Relaxed surfaces of TaNbCu6Te8 (F-43m)

Miller indices refer to the conventional cell with roughly a = 11.9 Å. A slab's termination, or an adsorbate's site, needn't be the most stable one. Unless it was free, the lattice is the bulk crystal's, which may come from another functional.

A (100) slab (12 Cu, 2 Nb, 2 Ta and 16 Te atoms), relaxed in r2SCAN:
32
Lattice="8.4311 0 0 0 8.4311 0 0 0 26.8276" pbc="T T F"
Cu 0 0 7.843
Te 2.217 0 8.937
Te 6.214 0 8.937
Te 2.078 4.216 8.872
Te 6.353 4.216 8.872
Cu 2.088 2.153 10.435
Cu 6.343 2.153 10.435
Ta 4.216 4.216 10.391
Cu 2.088 6.278 10.435
Cu 6.343 6.278 10.435
Nb 0 0 10.491
Te 4.216 2.05 11.942
Te 4.216 6.381 11.942
Te 0 2.166 11.991
Te 0 6.265 11.991
Cu 0 0 13.443
Cu 4.216 4.216 13.384
Te 2.049 4.216 14.837
Te 6.382 4.216 14.837
Te 2.165 0 14.885
Te 6.266 0 14.885
Nb 4.216 4.216 16.336
Ta 0 0 16.437
Cu 2.063 2.127 16.393
Cu 6.368 2.127 16.393
Cu 2.063 6.304 16.393
Cu 6.368 6.304 16.393
Te 4.216 1.999 17.891
Te 4.216 6.433 17.891
Te 0 2.137 17.955
Te 0 6.294 17.955
Cu 4.216 4.216 18.984

A (100) slab (12 Cu, 2 Nb, 2 Ta and 16 Te atoms), relaxed in r2SCAN with the first 16 atoms held:
32
Lattice="8.4311 0 0 0 8.4311 0 0 0 25.3741" pbc="T T F"
Ta 0 0 10.433
Cu 2.106 2.106 10.433
Cu 6.325 2.106 10.433
Nb 4.216 4.216 10.433
Cu 2.106 6.325 10.433
Cu 6.325 6.325 10.433
Te 4.216 2.053 11.962
Te 0 2.162 11.962
Te 0 6.269 11.962
Te 4.216 6.379 11.962
Cu 0 0 13.412
Cu 4.216 4.216 13.416
Te 2.163 0 14.865
Te 6.268 0 14.865
Te 2.053 4.216 14.866
Te 6.378 4.216 14.866
Cu 0 0 7.819
Cu 4.216 4.216 7.8
Te 2.237 0 8.879
Te 6.194 0 8.879
Te 1.981 4.216 8.869
Te 6.45 4.216 8.869
Nb 0 0 16.415
Cu 2.112 2.108 16.409
Cu 6.319 2.108 16.409
Ta 4.216 4.216 16.413
Cu 2.112 6.323 16.409
Cu 6.319 6.323 16.409
Te 0 2.133 17.924
Te 4.216 2.098 17.937
Te 0 6.298 17.924
Te 4.216 6.333 17.937

A (111) slab (12 Cu, 2 Nb, 2 Ta and 16 Te atoms), relaxed in r2SCAN with the first 16 atoms held:
32
Lattice="8.4311 0 0 -4.2156 7.3016 0 0 0 26.9457" pbc="T T F"
Cu 0 2.436 10.89
Cu -2.106 6.084 10.89
Cu 2.106 6.084 10.89
Te 2.163 1.249 11.729
Te 6.268 1.249 11.729
Te 4.216 4.804 11.729
Te 0 4.868 11.818
Nb 0 0 12.612
Cu 2.109 1.218 14.334
Cu 6.322 1.218 14.334
Cu 4.216 4.866 14.334
Te -2.053 3.682 15.171
Te 2.053 3.682 15.171
Te 0 7.239 15.171
Te 0 0 15.261
Ta 4.216 2.434 16.054
Te 4.216 2.434 7.154
Cu 4.216 0.071 7.919
Cu 2.169 3.615 7.919
Cu 6.262 3.615 7.919
Te 0 2.343 8.288
Te -2.186 6.13 8.288
Te 2.186 6.13 8.288
Ta 0 4.868 9.162
Cu -2.098 3.656 17.767
Cu 2.098 3.656 17.767
Cu 0 7.29 17.767
Te 0 2.408 18.646
Te -2.13 6.097 18.646
Te 2.13 6.097 18.646
Te 4.216 2.434 18.711
Nb 0 4.868 19.454

A (311) slab (18 Cu, 3 Nb, 3 Ta and 24 Te atoms), relaxed in r2SCAN with the first 20 atoms held:
48
Lattice="8.4311 0 0 -4.2156 13.9814 0 0 0 25.7782" pbc="T T F"
Te -2.162 8.278 11.045
Te 2.162 8.278 11.045
Te 4.216 1.204 11.092
Te 0 1.304 11.138
Cu 2.106 5.721 11.53
Cu 6.325 5.721 11.53
Cu 4.216 12.711 11.527
Ta 0 7.626 12.428
Te -2.053 12.091 12.842
Te 2.053 12.091 12.842
Te 0 5.018 12.889
Te 4.216 5.117 12.936
Cu 4.216 2.541 13.329
Cu -2.106 9.531 13.326
Cu 2.106 9.531 13.326
Nb 4.216 11.439 14.226
Te 2.053 1.923 14.64
Te 6.378 1.923 14.64
Te 4.216 8.831 14.687
Te 0 8.93 14.733
Te 2.15 0.614 7.442
Te 6.281 0.614 7.442
Te 0 10.825 8.242
Cu 4.216 4.944 8.271
Cu -2.029 12.26 8.385
Cu 2.029 12.26 8.385
Ta 4.216 13.964 8.815
Te 1.993 4.444 9.248
Te 6.438 4.444 9.248
Te 4.216 11.329 9.321
Cu 2.115 1.862 9.707
Cu 6.316 1.862 9.707
Cu 0 9.176 10.082
Nb 4.216 3.791 10.652
Cu 0 6.342 15.13
Cu -2.064 13.337 15.125
Cu 2.064 13.337 15.125
Ta 4.216 1.28 16.057
Te 2.131 5.749 16.47
Te 6.3 5.749 16.47
Te 0 12.683 16.545
Cu 4.216 10.362 16.64
Te 4.216 12.832 16.554
Cu 2.122 3.196 16.917
Cu 6.31 3.196 16.917
Nb 0 5.079 17.778
Te 0 2.549 18.282
Te 4.216 2.569 18.336

A (310) slab (36 Cu, 6 Nb, 6 Ta and 48 Te atoms), relaxed in r2SCAN:
96
Lattice="11.9234 0 0 0 18.8525 0 0 0 29.978" pbc="T T F"
Cu 11.861 0.767 7.829
Te 1.643 17.893 8.324
Te 7.529 17.963 8.302
Te 4.431 1.951 9.27
Te 10.382 2.03 9.356
Cu 11.842 16.481 9.404
Cu 5.966 6.49 9.728
Nb 5.984 0.009 10.18
Cu 8.94 0.039 10.229
Te 7.526 4.65 10.246
Te 1.541 4.734 10.214
Cu 3.026 0.068 10.343
Ta 0.014 0.07 10.359
Te 4.455 16.926 11.14
Cu 5.91 2.813 11.206
Cu 0.075 2.87 11.236
Te 10.401 7.611 11.183
Te 4.399 7.631 11.256
Te 10.337 16.963 11.306
Cu 11.91 12.107 11.625
Nb 0.006 5.693 12.119
Te 7.477 10.353 12.121
Te 7.487 0.98 12.181
Cu 2.978 5.625 12.168
Ta 5.964 5.641 12.223
Cu 8.955 5.709 12.175
Te 1.579 10.302 12.17
Te 1.557 0.995 12.263
Cu 5.924 17.918 13.022
Te 10.398 3.743 13.104
Cu 6.007 8.488 13.141
Cu 11.875 8.482 13.124
Te 4.432 13.226 13.077
Te 10.326 13.251 13.128
Cu 0.033 17.915 13.121
Te 4.435 3.711 13.154
Te 7.449 15.991 13.928
Nb 5.959 11.322 14.031
Te 1.541 15.986 13.994
Te 1.534 6.642 14.087
Te 7.499 6.608 14.135
Cu 8.924 11.247 14.065
Ta 11.913 11.29 14.131
Cu 2.979 11.36 14.125
Te 4.431 0.069 14.908
Te 10.39 0.051 14.953
Cu 0.004 4.731 14.962
Cu 5.966 4.695 15.016
Te 4.428 9.376 15.025
Cu 5.943 14.13 14.975
Cu 11.905 14.149 15.003
Te 10.393 9.358 15.07
Te 1.538 2.819 15.843
Ta 5.951 16.989 15.847
Te 7.495 2.784 15.891
Cu 8.941 16.918 15.853
Cu 2.962 17.032 15.913
Nb 11.921 16.957 15.948
Te 7.503 12.293 15.984
Te 1.487 12.288 16.05
Cu 0.045 0.938 16.837
Te 10.396 5.715 16.824
Te 4.364 15.027 16.85
Cu 5.913 0.945 16.854
Te 4.436 5.684 16.874
Cu 5.995 10.364 16.857
Te 10.393 15.052 16.901
Cu 11.886 10.361 16.956
Te 7.518 8.431 17.715
Cu 2.994 3.717 17.803
Ta 0.003 3.785 17.756
Cu 8.94 3.801 17.81
Te 1.525 8.447 17.797
Te 7.54 17.977 17.808
Nb 5.968 3.733 17.859
Te 1.516 17.926 17.857
Cu 5.949 16.172 18.353
Te 10.36 1.795 18.722
Cu 6.037 6.556 18.742
Te 4.375 11.316 18.672
Te 4.44 1.815 18.795
Cu 11.872 6.613 18.772
Te 10.416 11.353 18.838
Ta 5.976 9.356 19.619
Cu 8.987 9.358 19.635
Te 1.564 4.776 19.732
Cu 2.978 9.388 19.749
Te 7.503 4.692 19.764
Nb 0.023 9.418 19.798
Cu 0.005 2.936 20.25
Te 4.42 7.396 20.622
Cu 5.88 11.798 20.574
Te 10.393 7.475 20.708
Te 1.568 10.316 21.676
Te 7.604 10.385 21.654
Cu 5.899 8.66 22.149
